Relaxed structures from a DFT study of these cases:
- Ru (P63/mmc)
- pseudomorphic Ru on Mo(100)

They can include metastable forms and reference structures, such as a clean host or a free molecule. Learned potentials proposed many of the starting structures, and made any amorphous part.

Whole layers (Mo10Ru, net moment 0.9 μB), relaxed in r2SCAN+rVV10 with the first 2 atoms held:
11
Lattice="3.1433 0 0 0 3.1433 0 0 0 36.1" pbc="T T F"
Mo 0 0 2
Mo 1.572 1.572 3.572
Mo 0 0 5.116
Mo 1.572 1.572 6.705
Mo 0 0 8.265
Mo 1.572 1.572 9.852
Mo 0 0 11.398
Mo 1.572 1.572 13.015
Mo 0.001 0.001 14.543
Mo 1.572 1.572 16.185
Ru 0.001 0.001 17.39

Whole layers (Mo10Ru), relaxed in PBEsol with the first 2 atoms held:
11
Lattice="3.1296 0 0 0 3.1296 0 0 0 35.9426" pbc="T T F"
Mo 0 0 1.991
Mo 1.565 1.565 3.556
Mo 0 0 5.093
Mo 1.564 1.564 6.674
Mo 3.129 3.129 8.225
Mo 1.564 1.564 9.804
Mo 3.129 3.129 11.341
Mo 1.564 1.564 12.955
Mo 3.128 3.128 14.473
Mo 1.563 1.563 16.107
Ru 3.128 3.128 17.311

Whole layers (Mo10Ru), relaxed in rev-vdW-DF2 with the first 2 atoms held:
11
Lattice="3.1486 0 0 0 3.1486 0 0 0 36.161" pbc="T T F"
Mo 0 0 2.003
Mo 1.574 1.574 3.578
Mo 3.148 3.148 5.126
Mo 1.572 1.572 6.716
Mo 3.146 3.146 8.276
Mo 1.57 1.57 9.865
Mo 3.144 3.144 11.411
Mo 1.569 1.569 13.034
Mo 3.143 3.143 14.561
Mo 1.569 1.569 16.206
Ru 3.143 3.143 17.421

Whole layers (Mo10Ru), relaxed in RPBE with the first 2 atoms held:
11
Lattice="3.1749 0 0 0 3.1749 0 0 0 36.4628" pbc="T T F"
Mo 0 0 2.02
Mo 1.587 1.587 3.608
Mo 0 0 5.17
Mo 1.587 1.587 6.772
Mo 3.174 3.174 8.345
Mo 1.587 1.587 9.948
Mo 3.174 3.174 11.507
Mo 1.586 1.586 13.143
Mo 3.173 3.173 14.683
Mo 1.585 1.585 16.342
Ru 3.173 3.173 17.567

Whole layers (Mo10Ru2, net moment 0.6 μB), relaxed in r2SCAN+rVV10 with the first 2 atoms held:
12
Lattice="3.1433 0 0 0 3.1433 0 0 0 36.1" pbc="T T F"
Mo 0 0 2
Mo 1.572 1.572 3.572
Mo 0 0 5.132
Mo 1.573 1.573 6.698
Mo 0.002 0.002 8.283
Mo 1.574 1.574 9.839
Mo 0.004 0.004 11.427
Mo 1.576 1.576 12.982
Mo 0.005 0.005 14.584
Mo 1.577 1.577 16.113
Ru 0.005 0.005 17.652
Ru 1.576 1.576 18.78

Whole layers (Mo10Ru2), relaxed in PBEsol with the first 2 atoms held:
12
Lattice="3.1296 0 0 0 3.1296 0 0 0 35.9426" pbc="T T F"
Mo 0 0 1.991
Mo 1.565 1.565 3.556
Mo 0 0 5.105
Mo 1.565 1.565 6.666
Mo 0 0 8.241
Mo 1.565 1.565 9.793
Mo 0 0 11.368
Mo 1.565 1.565 12.921
Mo 0 0 14.509
Mo 1.565 1.565 16.048
Ru 0 0 17.582
Ru 1.565 1.565 18.676

Whole layers (Mo10Ru2), relaxed in rev-vdW-DF2 with the first 2 atoms held:
12
Lattice="3.1486 0 0 0 3.1486 0 0 0 36.161" pbc="T T F"
Mo 0 0 2.003
Mo 1.574 1.574 3.578
Mo 0 0 5.14
Mo 1.575 1.575 6.707
Mo 0 0 8.294
Mo 1.575 1.575 9.853
Mo 0 0 11.44
Mo 1.575 1.575 12.999
Mo 0 0 14.601
Mo 1.575 1.575 16.143
Ru 0 0 17.689
Ru 1.575 1.575 18.797

Whole layers (Mo10Ru2), relaxed in RPBE with the first 2 atoms held:
12
Lattice="3.1749 0 0 0 3.1749 0 0 0 36.4628" pbc="T T F"
Mo 0 0 2.02
Mo 1.587 1.587 3.608
Mo 0 0 5.184
Mo 1.587 1.587 6.764
Mo 0 0 8.364
Mo 1.587 1.587 9.936
Mo 0 0 11.536
Mo 1.587 1.587 13.109
Mo 0 0 14.723
Mo 1.587 1.587 16.279
Ru 0 0 17.843
Ru 1.587 1.587 18.952

Whole layers (Mo10Ru3, net moment 3.2 μB), relaxed in r2SCAN+rVV10 with the first 2 atoms held:
13
Lattice="3.1433 0 0 0 3.1433 0 0 0 36.1" pbc="T T F"
Mo 0 0 2
Mo 1.572 1.572 3.572
Mo 0 0 5.122
Mo 1.572 1.572 6.704
Mo 0 0 8.273
Mo 1.572 1.572 9.849
Mo 0 0 11.408
Mo 1.572 1.572 13
Mo 0.001 0.001 14.556
Mo 1.572 1.572 16.141
Ru 0.001 0.001 17.556
Ru 1.573 1.573 19.097
Ru 0.001 0.001 20.223

Whole layers (Mo10Ru3), relaxed in PBEsol with the first 2 atoms held:
13
Lattice="3.1296 0 0 0 3.1296 0 0 0 35.9426" pbc="T T F"
Mo 0 0 1.991
Mo 1.565 1.565 3.556
Mo 0 0 5.096
Mo 1.564 1.564 6.672
Mo 3.129 3.129 8.231
Mo 1.564 1.564 9.802
Mo 3.128 3.128 11.35
Mo 1.563 1.563 12.943
Mo 3.128 3.128 14.481
Mo 1.563 1.563 16.072
Ru 3.127 3.127 17.458
Ru 1.562 1.562 19.044
Ru 3.127 3.127 20.148

Whole layers (Mo10Ru3), relaxed in rev-vdW-DF2 with the first 2 atoms held:
13
Lattice="3.1486 0 0 0 3.1486 0 0 0 36.161" pbc="T T F"
Mo 0 0 2.003
Mo 1.574 1.574 3.578
Mo 0 0 5.13
Mo 1.574 1.574 6.714
Mo 0 0 8.283
Mo 1.574 1.574 9.863
Mo 0 0 11.422
Mo 1.574 1.574 13.023
Mo 0 0 14.57
Mo 1.574 1.574 16.172
Ru 0 0 17.56
Ru 1.574 1.574 19.175
Ru 3.148 3.148 20.287

Whole layers (Mo10Ru3), relaxed in RPBE with the first 2 atoms held:
13
Lattice="3.1749 0 0 0 3.1749 0 0 0 36.4628" pbc="T T F"
Mo 0 0 2.02
Mo 1.587 1.587 3.608
Mo 0 0 5.174
Mo 1.587 1.587 6.771
Mo 0 0 8.352
Mo 1.587 1.587 9.946
Mo 0 0 11.516
Mo 1.587 1.587 13.132
Mo 0 0 14.691
Mo 1.587 1.587 16.306
Ru 0 0 17.706
Ru 1.587 1.587 19.365
Ru 0 0 20.471

Whole layers (Mo10Ru, net moment 0.9 μB), relaxed in r2SCAN+rVV10 with the first 2 atoms held:
11
Lattice="3.1433 0 0 0 3.1433 0 0 0 36.1" pbc="T T F"
Mo 0 0 2
Mo 1.572 1.572 3.572
Mo 3.142 3.142 5.117
Mo 1.572 1.572 6.705
Mo 0 0 8.264
Mo 1.572 1.572 9.854
Mo 3.14 3.14 11.401
Mo 1.574 1.574 13.018
Mo 0 0 14.491
Ru 1.62 1.62 16.188
Mo 3.112 3.112 17.362

Whole layers (Mo10Ru), relaxed in PBEsol with the first 2 atoms held:
11
Lattice="3.1296 0 0 0 3.1296 0 0 0 35.9426" pbc="T T F"
Mo 0 0 1.991
Mo 1.565 1.565 3.556
Mo 0 0 5.093
Mo 1.565 1.565 6.674
Mo 0.001 0.001 8.225
Mo 1.565 1.565 9.805
Mo 3.128 3.128 11.347
Mo 1.566 1.566 12.955
Mo 0.002 0.002 14.423
Ru 1.593 1.593 16.108
Mo 3.118 3.118 17.286

Whole layers (Mo10Ru), relaxed in rev-vdW-DF2 with the first 2 atoms held:
11
Lattice="3.1486 0 0 0 3.1486 0 0 0 36.161" pbc="T T F"
Mo 0 0 2.003
Mo 1.574 1.574 3.578
Mo 3.148 3.148 5.126
Mo 1.574 1.574 6.717
Mo 0 0 8.276
Mo 1.574 1.574 9.866
Mo 3.146 3.146 11.416
Mo 1.575 1.575 13.037
Mo 0.001 0.001 14.509
Ru 1.611 1.611 16.213
Mo 3.132 3.132 17.4

Whole layers (Mo10Ru), relaxed in RPBE with the first 2 atoms held:
11
Lattice="3.1749 0 0 0 3.1749 0 0 0 36.4628" pbc="T T F"
Mo 0 0 2.02
Mo 1.587 1.587 3.608
Mo 3.174 3.174 5.17
Mo 1.587 1.587 6.772
Mo 0 0 8.345
Mo 1.588 1.588 9.949
Mo 3.172 3.172 11.512
Mo 1.59 1.59 13.146
Mo 0.001 0.001 14.63
Ru 1.638 1.638 16.357
Mo 3.156 3.156 17.547
